Relaxed structures from a DFT study of OH adsorbed on bare monoclinic HfO2(001)

They can include metastable forms and reference structures, such as a clean host or a free molecule. Learned potentials proposed many of the starting structures, and made any amorphous part.

A slab (1 H, 32 Hf and 65 O atoms, net moment 1 μB), relaxed in r2SCAN+rVV10 with the first 24 atoms held:
98
Lattice="10.179 0 0 0 10.3684 0 0 0 27" pbc="T T F"
O 4.043 3.686 5
O 9.132 3.686 5
O 4.043 8.87 5
O 9.132 8.87 5
O 1.29 1.035 5.263
O 6.38 1.035 5.263
O 1.29 6.219 5.263
O 6.38 6.219 5.263
Hf 2.806 4.949 5.895
Hf 7.896 4.949 5.895
Hf 2.806 10.133 5.895
Hf 7.896 10.133 5.895
Hf 0.106 2.399 6.099
Hf 5.196 2.399 6.099
Hf 0.106 7.583 6.099
Hf 5.196 7.583 6.099
O 1.55 3.67 6.667
O 6.64 3.67 6.667
O 1.55 8.854 6.667
O 6.64 8.854 6.667
O 3.633 1.3 6.998
O 8.723 1.3 6.998
O 3.633 6.484 6.998
O 8.723 6.484 6.998
O 3.925 3.963 7.592
O 9.014 3.971 7.595
O 9.018 9.149 7.597
O 3.929 9.153 7.573
O 0.872 1.599 7.994
O 5.962 1.604 7.987
O 0.874 6.782 7.987
O 5.962 6.784 7.987
Hf 2.461 2.82 8.478
Hf 7.555 2.813 8.469
Hf 2.472 7.993 8.458
Hf 7.559 7.99 8.47
Hf 4.736 0.239 8.806
Hf 9.838 0.232 8.827
Hf 4.755 5.41 8.821
Hf 9.828 5.429 8.823
O 1.223 4.182 9.297
O 6.324 4.166 9.299
O 1.224 9.344 9.296
O 6.336 9.383 9.265
O 3.187 1.313 9.731
O 8.285 1.319 9.732
O 3.197 6.493 9.723
O 8.277 6.495 9.72
O 3.606 9.04 10.143
O 3.577 3.846 10.204
O 8.677 3.856 10.209
O 8.692 9.045 10.221
O 5.555 6.175 10.64
O 0.457 1 10.67
O 5.539 1.001 10.657
O 0.463 6.206 10.663
Hf 2.046 4.954 11.11
Hf 7.141 4.962 11.122
Hf 2.065 10.118 11.103
Hf 7.123 10.128 11.083
Hf 4.325 7.571 11.434
Hf 4.296 2.352 11.496
Hf 9.412 2.383 11.463
Hf 9.463 7.593 11.51
O 0.793 3.605 11.942
O 5.976 8.712 11.88
O 5.854 3.637 11.962
O 0.865 8.797 12.006
O 7.904 1.24 12.348
O 7.975 6.43 12.339
O 2.816 6.459 12.339
O 2.809 1.199 12.368
O 3.273 9.038 12.782
O 3.128 3.898 12.877
O 8.206 3.912 12.922
O 8.256 9.088 12.959
O 0.089 1.54 13.338
O 5.164 1.565 13.31
O 5.217 6.709 13.25
O 0.149 6.782 13.353
Hf 1.554 2.837 13.846
Hf 6.597 2.844 13.829
Hf 1.796 7.9 13.837
Hf 6.68 7.964 13.807
Hf 8.872 0.37 14.01
Hf 4.021 5.357 14.002
Hf 9.058 5.455 14.038
Hf 3.879 0.198 14.088
O 5.557 9.39 14.584
O 0.353 4.178 14.687
O 5.482 4.176 14.743
O 0.131 9.206 14.662
O 2.747 1.68 14.934
O 2.729 6.476 14.93
O 7.795 6.678 14.942
O 7.724 1.597 14.975
O 2.554 9.313 15.23
H 2.072 9.669 15.98

A slab (1 H, 32 Hf and 65 O atoms, net moment 1 μB), relaxed in r2SCAN+rVV10 with the first 24 atoms held:
98
Lattice="10.179 0 0 0 10.3684 0 0 0 27" pbc="T T F"
O 4.043 3.686 5
O 9.132 3.686 5
O 4.043 8.87 5
O 9.132 8.87 5
O 1.29 1.035 5.263
O 6.38 1.035 5.263
O 1.29 6.219 5.263
O 6.38 6.219 5.263
Hf 2.806 4.949 5.895
Hf 7.896 4.949 5.895
Hf 2.806 10.133 5.895
Hf 7.896 10.133 5.895
Hf 0.106 2.399 6.099
Hf 5.196 2.399 6.099
Hf 0.106 7.583 6.099
Hf 5.196 7.583 6.099
O 1.55 3.67 6.667
O 6.64 3.67 6.667
O 1.55 8.854 6.667
O 6.64 8.854 6.667
O 3.633 1.3 6.998
O 8.723 1.3 6.998
O 3.633 6.484 6.998
O 8.723 6.484 6.998
O 3.924 3.958 7.593
O 9.015 3.973 7.593
O 9.019 9.15 7.597
O 3.93 9.156 7.568
O 0.873 1.597 7.996
O 5.958 1.606 7.995
O 0.872 6.785 7.985
O 5.963 6.784 7.984
Hf 2.46 2.818 8.483
Hf 7.556 2.811 8.464
Hf 2.472 7.997 8.454
Hf 7.563 7.988 8.472
Hf 4.736 0.234 8.813
Hf 9.839 0.229 8.83
Hf 4.763 5.403 8.811
Hf 9.825 5.434 8.82
O 1.223 4.187 9.291
O 6.327 4.16 9.297
O 1.221 9.345 9.303
O 6.343 9.389 9.26
O 3.177 1.305 9.748
O 8.282 1.321 9.735
O 3.197 6.482 9.71
O 8.274 6.488 9.716
O 3.603 9.031 10.117
O 3.575 3.831 10.211
O 8.674 3.858 10.204
O 8.702 9.046 10.221
O 5.562 6.162 10.624
O 0.456 1.014 10.673
O 5.517 0.977 10.685
O 0.474 6.227 10.655
Hf 2.062 4.976 11.09
Hf 7.138 4.958 11.121
Hf 2.081 10.142 11.1
Hf 7.128 10.121 11.089
Hf 4.324 7.559 11.409
Hf 4.285 2.338 11.531
Hf 9.381 2.377 11.452
Hf 9.497 7.613 11.526
O 0.762 3.642 11.933
O 5.986 8.692 11.86
O 5.854 3.616 11.956
O 0.875 8.843 12.029
O 7.893 1.245 12.347
O 2.847 6.437 12.321
O 7.976 6.451 12.335
O 2.771 1.208 12.428
O 3.325 9.023 12.708
O 3.109 3.907 12.883
O 8.196 3.928 12.919
O 8.25 9.106 12.946
O 5.238 6.692 13.223
O 0.07 1.578 13.34
O 5.118 1.582 13.362
O 0.142 6.817 13.366
Hf 6.573 2.849 13.839
Hf 1.486 2.922 13.767
Hf 6.712 7.925 13.767
Hf 1.779 8.038 13.906
Hf 8.883 0.366 14.024
Hf 3.99 5.403 13.996
Hf 9.05 5.489 14.017
Hf 3.92 0.039 14.088
O 5.562 9.332 14.575
O 0.354 4.204 14.681
O 5.456 4.198 14.73
O 0.133 9.274 14.686
O 2.743 6.559 14.928
O 7.79 6.672 14.947
O 7.716 1.594 14.976
O 2.776 1.827 15.04
O 2.484 9.486 15.11
H 2.469 1.554 15.912

A slab (32 Hf and 64 O atoms), relaxed in r2SCAN+rVV10 with the first 24 atoms held:
96
Lattice="10.179 0 0 0 10.3684 0 0 0 27" pbc="T T F"
O 4.043 3.686 5
O 9.132 3.686 5
O 4.043 8.87 5
O 9.132 8.87 5
O 1.29 1.035 5.263
O 6.38 1.035 5.263
O 1.29 6.219 5.263
O 6.38 6.219 5.263
Hf 2.806 4.949 5.895
Hf 7.896 4.949 5.895
Hf 2.806 10.133 5.895
Hf 7.896 10.133 5.895
Hf 0.106 2.399 6.099
Hf 5.196 2.399 6.099
Hf 0.106 7.583 6.099
Hf 5.196 7.583 6.099
O 1.55 3.67 6.667
O 6.64 3.67 6.667
O 1.55 8.854 6.667
O 6.64 8.854 6.667
O 3.633 1.3 6.998
O 8.723 1.3 6.998
O 3.633 6.484 6.998
O 8.723 6.484 6.998
O 3.929 3.96 7.593
O 9.016 3.967 7.589
O 9.011 9.148 7.6
O 3.925 9.154 7.566
O 0.882 1.577 7.984
O 5.97 1.579 7.994
O 0.875 6.782 7.974
O 5.972 6.767 7.962
Hf 2.465 2.806 8.471
Hf 7.553 2.806 8.462
Hf 2.466 7.999 8.458
Hf 7.571 7.962 8.481
Hf 4.745 0.214 8.825
Hf 9.837 0.225 8.833
Hf 4.778 5.408 8.806
Hf 9.831 5.431 8.81
O 6.318 4.149 9.309
O 1.228 4.175 9.289
O 6.286 9.286 9.344
O 1.19 9.312 9.358
O 3.183 1.293 9.729
O 8.251 1.288 9.734
O 8.256 6.421 9.666
O 3.213 6.475 9.683
O 3.591 9.033 10.101
O 3.584 3.821 10.206
O 8.669 3.828 10.191
O 8.685 9.01 10.209
O 0.443 1.053 10.642
O 5.632 6.232 10.619
O 0.517 6.271 10.636
O 5.504 0.971 10.693
Hf 2.086 4.992 11.053
Hf 7.168 4.962 11.108
Hf 7.128 10.088 11.119
Hf 2.093 10.191 11.106
Hf 4.355 7.595 11.406
Hf 9.293 2.323 11.455
Hf 4.295 2.355 11.529
Hf 9.615 7.694 11.582
O 0.693 3.702 11.942
O 5.875 3.599 11.953
O 5.787 8.964 12.139
O 3.026 6.334 12.231
O 0.814 9.061 12.162
O 7.821 1.215 12.336
O 8.081 6.449 12.301
O 2.67 1.362 12.366
O 3.254 8.994 12.634
O 3.123 3.911 12.903
O 8.217 3.913 12.909
O 8.271 9.049 12.851
O 10.166 1.562 13.297
O 5.308 6.744 13.278
O 5.09 1.528 13.421
O 0.275 6.892 13.358
Hf 1.49 2.849 13.539
Hf 6.992 7.684 13.811
Hf 6.549 2.897 13.868
Hf 9.319 5.389 13.933
Hf 4.585 9.992 13.888
Hf 3.908 5.545 13.995
Hf 8.854 0.292 14.091
Hf 1.702 8.492 14.124
O 0.571 4.152 14.667
O 5.35 4.234 14.689
O 6.143 9.166 14.801
O 2.739 6.86 14.854
O 0.089 9.499 14.852
O 7.692 1.652 14.96
O 8.02 6.417 14.955
O 3.003 9.826 14.978
